Relaxed structures from a DFT study of the etch step CH3F(g) → CH2 (on 3 W) + F (on 1 W) + H (on 3 W) (CH3F breaking its C-F bond) on bare WC(0001), ending in W

They can include metastable forms and reference structures, such as a clean host or a free molecule. Learned potentials proposed many of the starting structures, and made any amorphous part.

A slab (C36W48), relaxed in r2SCAN+rVV10 with the first 36 atoms held:
84
Lattice="10.0706 0 0 -5.0353 8.7213 0 0 0 25" pbc="T T F"
W 0 0 6
W 5.035 0 6
W 2.518 1.454 6
W 7.553 1.454 6
W 0 2.907 6
W 5.035 2.907 6
W -2.518 4.361 6
W 2.518 4.361 6
W 0 5.814 6
W 5.035 5.814 6
W -2.518 7.268 6
W 2.518 7.268 6
C 1.679 0 7.416
C 6.714 0 7.416
C -0.839 1.454 7.416
C 4.196 1.454 7.416
C 1.679 2.907 7.416
C 6.714 2.907 7.416
C -0.839 4.361 7.416
C 4.196 4.361 7.416
C -3.357 5.814 7.416
C 1.679 5.814 7.416
C -0.839 7.268 7.416
C 4.196 7.268 7.416
W 0 0 8.833
W 5.035 0 8.833
W 2.518 1.454 8.833
W 7.553 1.454 8.833
W 0 2.907 8.833
W 5.035 2.907 8.833
W -2.518 4.361 8.833
W 2.518 4.361 8.833
W 0 5.814 8.833
W 5.035 5.814 8.833
W -2.518 7.268 8.833
W 2.518 7.268 8.833
C 1.679 -0.001 10.252
C 6.714 0 10.253
C -0.839 1.454 10.253
C 4.196 1.453 10.253
C 1.679 2.907 10.253
C 6.714 2.908 10.253
C -0.84 4.36 10.253
C 4.196 4.36 10.253
C -3.358 5.814 10.253
C 1.679 5.815 10.253
C -0.839 7.267 10.253
C 4.196 7.268 10.253
W 0 0 11.67
W 5.035 0 11.669
W 2.518 1.453 11.669
W 7.553 1.454 11.669
W 0 2.907 11.67
W 5.036 2.907 11.67
W -2.518 4.361 11.67
W 2.517 4.361 11.669
W 0 5.814 11.67
W 5.035 5.814 11.67
W -2.518 7.268 11.669
W 2.518 7.268 11.669
C 6.715 0 13.104
C -0.839 1.454 13.105
C 4.196 1.454 13.104
C 1.679 2.907 13.103
C 6.713 2.907 13.105
C -0.84 4.361 13.104
C 4.196 4.361 13.104
C -3.356 5.814 13.104
C 1.678 5.814 13.104
C -0.839 7.268 13.104
C 4.195 7.269 13.104
C -3.357 8.72 13.104
W 0 0 14.46
W 5.036 0 14.459
W 2.518 1.453 14.459
W 7.553 1.453 14.46
W 0 2.907 14.459
W 5.035 2.907 14.46
W -2.518 4.361 14.46
W 2.518 4.361 14.459
W 0 5.814 14.46
W 5.036 5.814 14.459
W -2.518 7.268 14.46
W 2.517 7.268 14.459

A slab (C37FH3W48), relaxed in r2SCAN+rVV10 with the first 36 atoms held:
89
Lattice="10.0706 0 0 -5.0353 8.7213 0 0 0 25" pbc="T T F"
W 0 0 6
W 5.035 0 6
W 2.518 1.454 6
W 7.553 1.454 6
W 0 2.907 6
W 5.035 2.907 6
W -2.518 4.361 6
W 2.518 4.361 6
W 0 5.814 6
W 5.035 5.814 6
W -2.518 7.268 6
W 2.518 7.268 6
C 1.679 0 7.416
C 6.714 0 7.416
C -0.839 1.454 7.416
C 4.196 1.454 7.416
C 1.679 2.907 7.416
C 6.714 2.907 7.416
C -0.839 4.361 7.416
C 4.196 4.361 7.416
C -3.357 5.814 7.416
C 1.679 5.814 7.416
C -0.839 7.268 7.416
C 4.196 7.268 7.416
W 0 0 8.833
W 5.035 0 8.833
W 2.518 1.454 8.833
W 7.553 1.454 8.833
W 0 2.907 8.833
W 5.035 2.907 8.833
W -2.518 4.361 8.833
W 2.518 4.361 8.833
W 0 5.814 8.833
W 5.035 5.814 8.833
W -2.518 7.268 8.833
W 2.518 7.268 8.833
C 1.678 0 10.252
C 6.714 0 10.252
C -0.839 1.454 10.252
C 4.196 1.454 10.252
C 1.678 2.907 10.252
C 6.714 2.908 10.254
C -0.841 4.361 10.254
C 4.197 4.361 10.252
C -3.356 5.813 10.254
C 1.678 5.814 10.252
C -0.84 7.267 10.252
C 4.196 7.268 10.252
W 0 0.001 11.668
W 5.035 0 11.668
W 2.518 1.454 11.669
W 7.553 1.455 11.67
W -0.002 2.908 11.67
W 5.037 2.908 11.67
W -2.518 4.36 11.673
W 2.518 4.361 11.668
W -0.002 5.813 11.67
W 5.037 5.813 11.67
W -2.518 7.266 11.67
W 2.518 7.268 11.669
C 1.677 0.001 13.101
C 6.714 0.001 13.102
C -0.84 1.455 13.102
C 4.197 1.454 13.102
C 1.679 2.908 13.102
C 6.719 2.915 13.111
C -0.851 4.36 13.112
C 4.198 4.36 13.102
C -3.351 5.804 13.112
C 1.68 5.813 13.101
C -0.84 7.267 13.101
C 4.196 7.268 13.102
W -0.001 0.002 14.458
W 7.549 1.446 14.456
W 2.518 1.453 14.459
W 0.009 2.907 14.455
W 5.031 2.9 14.455
W -2.518 4.361 14.504
W 2.52 4.361 14.458
W 0.008 5.815 14.454
W 5.03 5.822 14.455
W -2.521 7.276 14.453
W 2.517 7.268 14.46
W -0.001 8.719 14.457
F 7.495 4.258 16.863
H -0.934 5.243 17.549
H -2.479 6.161 17.574
C -2.001 5.2 17.76
H -2.208 4.825 18.759

A slab (C37FH3W48), relaxed in r2SCAN+rVV10 with the first 36 atoms held:
89
Lattice="10.0706 0 0 -5.0353 8.7213 0 0 0 25" pbc="T T F"
W 0 0 6
W 5.035 0 6
W 2.518 1.454 6
W 7.553 1.454 6
W 0 2.907 6
W 5.035 2.907 6
W -2.518 4.361 6
W 2.518 4.361 6
W 0 5.814 6
W 5.035 5.814 6
W -2.518 7.268 6
W 2.518 7.268 6
C 1.679 0 7.416
C 6.714 0 7.416
C -0.839 1.454 7.416
C 4.196 1.454 7.416
C 1.679 2.907 7.416
C 6.714 2.907 7.416
C -0.839 4.361 7.416
C 4.196 4.361 7.416
C -3.357 5.814 7.416
C 1.679 5.814 7.416
C -0.839 7.268 7.416
C 4.196 7.268 7.416
W 0 0 8.833
W 5.035 0 8.833
W 2.518 1.454 8.833
W 7.553 1.454 8.833
W 0 2.907 8.833
W 5.035 2.907 8.833
W -2.518 4.361 8.833
W 2.518 4.361 8.833
W 0 5.814 8.833
W 5.035 5.814 8.833
W -2.518 7.268 8.833
W 2.518 7.268 8.833
C 1.678 0 10.252
C 6.714 0 10.252
C -0.84 1.454 10.253
C 4.196 1.454 10.252
C 1.678 2.907 10.252
C 6.714 2.908 10.254
C -0.84 4.361 10.254
C 4.197 4.361 10.252
C -3.356 5.813 10.254
C 1.678 5.814 10.252
C -0.84 7.268 10.252
C 4.196 7.268 10.252
W 0 0.001 11.668
W 5.035 0 11.668
W 2.517 1.454 11.669
W 7.553 1.455 11.67
W -0.002 2.908 11.67
W 5.037 2.908 11.67
W -2.518 4.36 11.673
W 2.519 4.361 11.668
W -0.002 5.813 11.669
W 5.037 5.813 11.67
W -2.518 7.266 11.67
W 2.518 7.268 11.669
C 1.677 0.001 13.101
C 6.713 0 13.102
C -0.84 1.455 13.102
C 4.197 1.454 13.102
C 1.679 2.908 13.102
C 6.719 2.915 13.112
C -0.851 4.36 13.112
C 4.198 4.36 13.102
C -3.351 5.804 13.112
C 1.68 5.813 13.101
C -0.84 7.267 13.101
C 4.196 7.268 13.101
W -0.001 0.001 14.458
W 7.549 1.446 14.455
W 2.518 1.453 14.46
W 0.009 2.907 14.455
W 5.031 2.9 14.456
W -2.517 4.361 14.503
W 2.52 4.361 14.457
W 0.009 5.815 14.453
W 5.03 5.822 14.455
W -2.521 7.276 14.454
W 2.517 7.268 14.459
W -0.002 8.719 14.457
F 7.505 4.256 16.865
H -2.822 6.157 17.538
H -1.142 5.522 17.579
C -2.191 5.297 17.759
H -2.364 4.907 18.759

A slab (C37FH3W48), relaxed in r2SCAN+rVV10 with the first 36 atoms held:
89
Lattice="10.0706 0 0 -5.0353 8.7213 0 0 0 25" pbc="T T F"
W 0 0 6
W 5.035 0 6
W 2.518 1.454 6
W 7.553 1.454 6
W 0 2.907 6
W 5.035 2.907 6
W -2.518 4.361 6
W 2.518 4.361 6
W 0 5.814 6
W 5.035 5.814 6
W -2.518 7.268 6
W 2.518 7.268 6
C 1.679 0 7.416
C 6.714 0 7.416
C -0.839 1.454 7.416
C 4.196 1.454 7.416
C 1.679 2.907 7.416
C 6.714 2.907 7.416
C -0.839 4.361 7.416
C 4.196 4.361 7.416
C -3.357 5.814 7.416
C 1.679 5.814 7.416
C -0.839 7.268 7.416
C 4.196 7.268 7.416
W 0 0 8.833
W 5.035 0 8.833
W 2.518 1.454 8.833
W 7.553 1.454 8.833
W 0 2.907 8.833
W 5.035 2.907 8.833
W -2.518 4.361 8.833
W 2.518 4.361 8.833
W 0 5.814 8.833
W 5.035 5.814 8.833
W -2.518 7.268 8.833
W 2.518 7.268 8.833
C 1.679 0 10.252
C 6.714 0 10.252
C -0.839 1.454 10.252
C 4.196 1.454 10.252
C 1.678 2.907 10.252
C 6.714 2.908 10.254
C -0.84 4.361 10.254
C 4.197 4.361 10.252
C -3.356 5.813 10.254
C 1.678 5.814 10.252
C -0.84 7.267 10.253
C 4.196 7.268 10.252
W 0 0.001 11.668
W 5.035 -0.001 11.668
W 2.518 1.453 11.669
W 7.553 1.455 11.67
W -0.002 2.908 11.67
W 5.037 2.908 11.67
W -2.517 4.361 11.674
W 2.518 4.361 11.668
W -0.002 5.813 11.67
W 5.037 5.813 11.67
W -2.518 7.266 11.67
W 2.518 7.268 11.669
C 1.678 0 13.102
C 6.713 0 13.101
C -0.839 1.455 13.102
C 4.196 1.452 13.101
C 1.678 2.907 13.102
C 6.72 2.917 13.112
C -0.849 4.361 13.112
C 4.197 4.361 13.101
C -3.351 5.805 13.111
C 1.678 5.814 13.102
C -0.84 7.266 13.102
C 4.196 7.269 13.101
W -0.001 0.001 14.457
W 7.55 1.445 14.454
W 2.518 1.454 14.46
W 0.008 2.907 14.456
W 5.031 2.901 14.454
W -2.518 4.361 14.504
W 2.519 4.361 14.457
W 0.008 5.815 14.456
W 5.03 5.821 14.454
W -2.522 7.275 14.456
W 2.518 7.268 14.459
W 0 8.72 14.457
F -2.42 4.403 16.871
H 5.711 4.275 17.473
H 6.705 2.794 17.677
C 6.681 3.878 17.77
H 6.976 4.215 18.76
